Relaxed structures: R-3 CaSnF6(01-12) on R-3 CaPdF6(01-12)

1 cell of CaSnF6(01-12) on 1 of CaPdF6(01-12), with [2-1-10] along [2-1-10]; the film is strained by −2.3% and −3.1% in the plane and +0.2% along its normal. The learned potential PET-MAD placed the film on the substrate, for up to three pairs of terminations. DFT then relaxed up to 6 Å on each side of the interface, with the rest of the substrate held and the rest of the film rigid, and the same atoms of each slab alone.

The interface (10 Ca, 60 F, 5 Pd and 5 Sn atoms), relaxed in r2SCAN+rVV10:
80
Lattice="5.058 0 0 0 5.7043 0 0 0 51.2" pbc="T T F"
F 3.435 5.679 6.669
F 1.038 0.579 7.687
F 1.858 3.657 7.661
Pd 2.579 5.327 8.303
Ca 0.094 2.443 8.43
F 3.281 1.287 8.946
F 4.114 4.363 8.914
F 1.732 4.961 10.017
F 0.887 2.137 10.46
F 4.367 0.155 11.504
F 3.529 2.762 11.455
Pd 0 1.829 12.127
Ca 2.529 4.681 12.127
F 0.689 3.507 12.739
F 1.544 0.909 12.787
F 4.203 1.52 13.811
F 3.384 4.38 14.205
F 0.985 4.991 15.23
F 1.84 2.394 15.278
Ca 0 1.219 15.89
Pd 2.529 4.071 15.89
F 3.218 0.045 16.502
F 4.073 3.152 16.55
F 1.674 3.762 17.574
F 0.855 0.919 17.968
F 3.514 1.529 18.993
F 4.369 4.636 19.04
Pd 5.056 0.607 19.647
Ca 2.533 3.458 19.66
F 0.69 2.281 20.256
F 1.535 5.386 20.304
F 4.198 0.293 21.323
F 3.362 3.142 21.747
F 1.825 1.155 22.814
F 0.982 3.749 22.778
Pd 2.519 2.823 23.435
Ca 5.048 5.677 23.398
F 3.218 4.493 24.049
F 4.056 1.89 24.078
F 1.664 2.515 25.117
F 0.682 5.364 25.503
F 3.322 0.221 26.648
F 4.254 3.279 26.652
Ca 2.419 2.157 27.24
Sn 4.944 5.01 27.271
F 0.591 1.034 27.882
F 1.507 4.082 27.873
F 4.125 4.682 29.029
F 3.073 1.815 29.376
F 0.654 2.413 30.528
F 1.568 5.463 30.525
Sn 2.267 1.486 31.147
Ca 4.796 4.34 31.148
F 3.881 0.551 31.776
F 2.998 3.195 31.78
F 1.469 1.172 32.928
F 0.535 4 33.237
F 4.061 1.983 34.384
F 3.189 4.634 34.386
Ca 2.267 0.839 35.02
Sn 4.796 3.69 35.019
F 1.352 2.755 35.648
F 0.469 5.399 35.652
F 3.998 3.376 36.8
F 3.064 0.5 37.109
F 0.66 1.133 38.257
F 1.532 4.187 38.256
Sn 2.267 0.189 38.891
Ca 4.796 3.043 38.892
F 2.964 1.919 39.513
F 3.877 4.965 39.517
F 1.421 5.579 40.648
F 0.372 2.721 41.052
F 3.933 0.657 42.138
F 3.049 3.396 42.161
Ca 2.087 5.281 42.729
Sn 4.619 2.391 42.833
F 1.204 1.456 43.404
F 0.324 4.123 43.453
F 3.743 2.046 44.506

The strained slab of R-3 CaSnF6(01-12) alone (5 Ca, 30 F and 5 Sn atoms), relaxed in r2SCAN+rVV10:
40
Lattice="5.058 0 0 0 5.7043 0 0 0 32" pbc="T T F"
F 0.797 5.364 6.533
F 3.336 0.211 7.64
F 4.219 3.261 7.569
Sn 4.982 4.989 8.195
Ca 2.451 2.1 8.285
F 0.609 1.01 8.901
F 1.497 3.987 8.854
F 4.171 4.639 9.968
F 3.111 1.8 10.371
F 0.666 2.408 11.507
F 1.581 5.452 11.511
Sn 2.272 1.478 12.126
Ca 4.801 4.332 12.127
F 3.886 0.543 12.755
F 3.004 3.187 12.759
F 1.474 1.165 13.908
F 0.54 3.993 14.216
F 4.066 1.976 15.364
F 3.194 4.626 15.365
Ca 2.272 0.832 15.999
Sn 4.801 3.682 15.998
F 1.357 2.747 16.627
F 0.475 5.391 16.631
F 4.003 3.369 17.78
F 3.069 0.492 18.088
F 0.665 1.126 19.237
F 1.537 4.18 19.235
Sn 2.272 0.182 19.87
Ca 4.801 3.035 19.871
F 2.969 1.911 20.492
F 3.882 4.958 20.496
F 1.426 5.571 21.627
F 0.377 2.713 22.031
F 3.938 0.649 23.117
F 3.054 3.388 23.141
Ca 2.093 5.273 23.709
Sn 4.625 2.384 23.812
F 1.209 1.449 24.383
F 0.329 4.115 24.432
F 3.748 2.038 25.485
